Relaxed surfaces of TiMg7O9 (I4/mcm)

Miller indices refer to the conventional cell with roughly a = 12.6 Å, c = 8.5 Å. A slab's termination, or an adsorbate's site, needn't be the most stable one. Unless it was free, the lattice is the bulk crystal's, which may come from another functional.

A (100) slab (56 Mg, 72 O and 8 Ti atoms), relaxed in r2SCAN with the first 46 atoms held:
136
Lattice="8.4734 0 0 0 12.5517 0 0 0 25.4325" pbc="T T F"
Ti 4.237 2.156 11.641
O 0 4.285 11.643
O 4.237 8.266 11.643
Ti 0 10.396 11.641
Mg 2.118 0 11.709
Mg 6.355 0 11.709
O 4.237 0.171 11.712
O 2.293 2.111 11.686
O 6.18 2.111 11.686
Mg 2.118 4.179 11.7
Mg 6.355 4.179 11.7
Mg 4.237 6.186 11.67
O 2.118 6.276 11.69
O 6.355 6.276 11.69
Mg 0 6.366 11.67
Mg 2.118 8.373 11.7
Mg 6.355 8.373 11.7
O 1.943 10.44 11.686
O 6.53 10.44 11.686
O 0 12.38 11.712
O 4.237 4.122 11.807
O 0 8.43 11.807
O 4.237 2.085 13.626
O 0 10.467 13.626
Mg 0 4.149 13.707
Mg 4.237 8.403 13.707
Mg 0 0 13.797
O 2.118 0 13.797
Mg 4.237 0 13.797
O 6.355 0 13.797
Mg 2.118 2.088 13.797
Mg 6.355 2.088 13.797
O 2.118 4.168 13.797
O 6.355 4.168 13.797
O 0 6.276 13.797
Mg 2.118 6.276 13.797
O 4.237 6.276 13.797
Mg 6.355 6.276 13.797
O 2.118 8.383 13.797
O 6.355 8.383 13.797
Mg 2.118 10.464 13.797
Mg 6.355 10.464 13.797
Mg 4.237 4.149 13.887
Mg 0 8.403 13.887
O 0 2.085 13.969
O 4.237 10.467 13.969
O 4.237 4.189 7.258
O 0 8.363 7.258
O 0 0.01 7.512
Mg 0 2.084 7.491
O 2.127 2.098 7.524
O 6.346 2.098 7.524
O 2.11 10.454 7.524
Mg 4.237 10.468 7.491
O 6.364 10.454 7.524
O 4.237 12.541 7.512
Mg 2.118 0 7.557
Mg 6.355 0 7.557
Mg 4.237 2.147 7.569
O 0 4.185 7.602
Mg 2.222 4.189 7.566
Mg 6.252 4.189 7.566
Mg 4.237 6.211 7.579
Mg 0 6.341 7.579
O 2.118 6.276 7.562
O 6.355 6.276 7.562
Mg 2.015 8.363 7.566
O 4.237 8.367 7.602
Mg 6.458 8.363 7.566
Mg 0 10.405 7.569
O 0 2.164 9.525
O 4.237 10.388 9.525
O 2.118 0 9.642
O 6.355 0 9.642
Mg 2.132 2.094 9.614
Mg 6.342 2.094 9.614
O 1.937 4.163 9.638
O 6.536 4.163 9.638
O 0 6.096 9.618
Mg 2.118 6.276 9.613
Mg 6.355 6.276 9.613
O 4.237 6.455 9.618
O 2.3 8.388 9.638
O 6.174 8.388 9.638
Mg 2.105 10.457 9.614
Mg 6.368 10.457 9.614
Mg 0 0.08 9.651
O 4.237 1.996 9.677
Ti 0 4.118 9.675
Ti 4.237 8.433 9.675
O 0 10.556 9.677
Mg 4.237 12.472 9.651
O 0 4.132 15.798
O 4.237 8.42 15.798
Mg 2.118 0 15.886
Mg 6.355 0 15.886
O 0 0.147 15.863
O 1.947 2.114 15.914
O 6.527 2.114 15.914
Mg 2.078 4.174 15.9
Mg 6.396 4.174 15.9
O 4.237 4.254 15.923
Mg 0 6.181 15.942
O 2.118 6.276 15.919
O 6.355 6.276 15.919
Mg 4.237 6.371 15.942
O 0 8.298 15.923
Mg 2.159 8.377 15.9
Mg 6.314 8.377 15.9
O 2.29 10.438 15.914
O 6.183 10.438 15.914
O 4.237 12.404 15.863
Ti 0 2.133 15.98
Ti 4.237 10.419 15.98
Ti 4.237 4.091 17.783
Ti 0 8.46 17.783
Mg 4.237 0.136 17.892
O 0 1.93 17.891
O 4.237 10.622 17.891
Mg 0 12.415 17.892
O 2.118 0 17.975
O 6.355 0 17.975
Mg 2.083 2.101 17.999
Mg 6.391 2.101 17.999
O 2.338 4.148 17.966
O 6.136 4.148 17.966
O 4.237 6.007 18.028
Mg 2.118 6.276 18.019
Mg 6.355 6.276 18.019
O 0 6.545 18.028
O 1.899 8.404 17.966
O 6.574 8.404 17.966
Mg 2.154 10.451 17.999
Mg 6.319 10.451 17.999
O 4.237 2.17 18.24
O 0 10.382 18.24

A (100) slab (56 Mg, 72 O and 8 Ti atoms), relaxed in r2SCAN:
136
Lattice="8.4734 0 0 0 12.5517 0 0 0 25.2877" pbc="T T F"
Mg 2.118 0 7.384
Mg 6.355 0 7.384
O 4.237 0.228 7.393
O 2.334 2.105 7.376
O 6.139 2.105 7.376
O 4.237 4.127 7.373
Mg 1.982 4.162 7.385
Mg 6.492 4.162 7.385
O 0 4.355 7.405
Mg 4.237 6.219 7.432
Mg 0 6.332 7.432
O 2.118 6.276 7.396
O 6.355 6.276 7.396
O 4.237 8.197 7.405
O 0 8.425 7.373
Mg 2.255 8.389 7.385
Mg 6.218 8.389 7.385
O 1.903 10.447 7.376
O 6.571 10.447 7.376
O 0 12.324 7.393
Ti 4.237 2.12 7.527
Ti 0 10.432 7.527
O 4.237 2.108 9.379
Mg 0 4.166 9.403
Mg 4.237 8.386 9.403
O 0 10.444 9.379
Mg 0 0.03 9.514
O 2.118 0 9.494
O 6.355 0 9.494
Mg 2.072 2.097 9.496
Mg 6.401 2.097 9.496
O 2.135 4.16 9.512
O 6.338 4.16 9.512
O 0 6.301 9.543
Mg 2.118 6.276 9.483
O 4.237 6.251 9.543
Mg 6.355 6.276 9.483
O 2.101 8.391 9.512
O 6.372 8.391 9.512
Mg 2.165 10.455 9.496
Mg 6.309 10.455 9.496
Mg 4.237 12.522 9.514
Mg 4.237 4.194 9.577
Mg 0 8.357 9.577
O 0 2.084 9.672
O 4.237 10.468 9.672
O 0 4.121 11.494
O 4.237 8.431 11.494
Mg 2.118 0 11.594
Mg 6.355 0 11.594
O 0 0.17 11.584
O 1.94 2.11 11.614
O 6.533 2.11 11.614
Mg 2.121 4.181 11.596
Mg 6.353 4.181 11.596
Mg 0 6.185 11.638
O 2.118 6.276 11.619
O 6.355 6.276 11.619
Mg 4.237 6.367 11.638
Mg 2.116 8.371 11.596
Mg 6.357 8.371 11.596
O 2.296 10.441 11.614
O 6.177 10.441 11.614
O 4.237 12.382 11.584
Ti 0 2.167 11.68
O 4.237 4.278 11.666
O 0 8.274 11.666
Ti 4.237 10.384 11.68
Mg 4.237 0.091 13.649
O 0 1.998 13.622
Ti 4.237 4.109 13.607
Ti 0 8.443 13.607
O 4.237 10.554 13.622
Mg 0 12.461 13.649
O 2.118 0 13.669
O 6.355 0 13.669
Mg 2.116 2.095 13.692
Mg 6.357 2.095 13.692
O 2.296 4.165 13.674
O 6.177 4.165 13.674
O 4.237 6.106 13.703
Mg 2.118 6.276 13.694
Mg 6.355 6.276 13.694
O 0 6.446 13.703
O 1.94 8.386 13.674
O 6.533 8.386 13.674
Mg 2.121 10.457 13.692
Mg 6.353 10.457 13.692
O 4.237 2.155 13.794
O 0 10.397 13.794
O 4.237 4.192 15.616
O 0 8.36 15.616
O 0 0.025 15.745
Mg 0 2.082 15.71
Mg 4.237 10.47 15.71
O 4.237 12.526 15.745
Mg 2.118 0 15.804
Mg 6.355 0 15.804
O 2.101 2.116 15.776
O 6.372 2.116 15.776
Mg 2.165 4.179 15.792
Mg 6.309 4.179 15.792
Mg 4.237 6.246 15.773
Mg 0 6.305 15.773
O 2.118 6.276 15.794
O 6.355 6.276 15.794
Mg 2.072 8.373 15.792
Mg 6.401 8.373 15.792
O 2.135 10.436 15.776
O 6.338 10.436 15.776
Mg 4.237 2.11 15.885
O 0 4.168 15.908
O 4.237 8.384 15.908
Mg 0 10.441 15.885
Ti 0 4.156 17.761
Ti 4.237 8.396 17.761
O 2.118 0 17.892
O 6.355 0 17.892
Mg 0 0.056 17.855
O 4.237 1.921 17.883
O 0 2.149 17.914
Mg 2.255 2.113 17.902
Mg 6.218 2.113 17.902
O 1.903 4.171 17.912
O 6.571 4.171 17.912
O 0 6.048 17.894
Mg 2.118 6.276 17.904
Mg 6.355 6.276 17.904
O 4.237 6.504 17.894
O 2.334 8.381 17.912
O 6.139 8.381 17.912
Mg 1.982 10.438 17.902
O 4.237 10.402 17.914
Mg 6.492 10.438 17.902
O 0 10.63 17.883
Mg 4.237 12.495 17.855
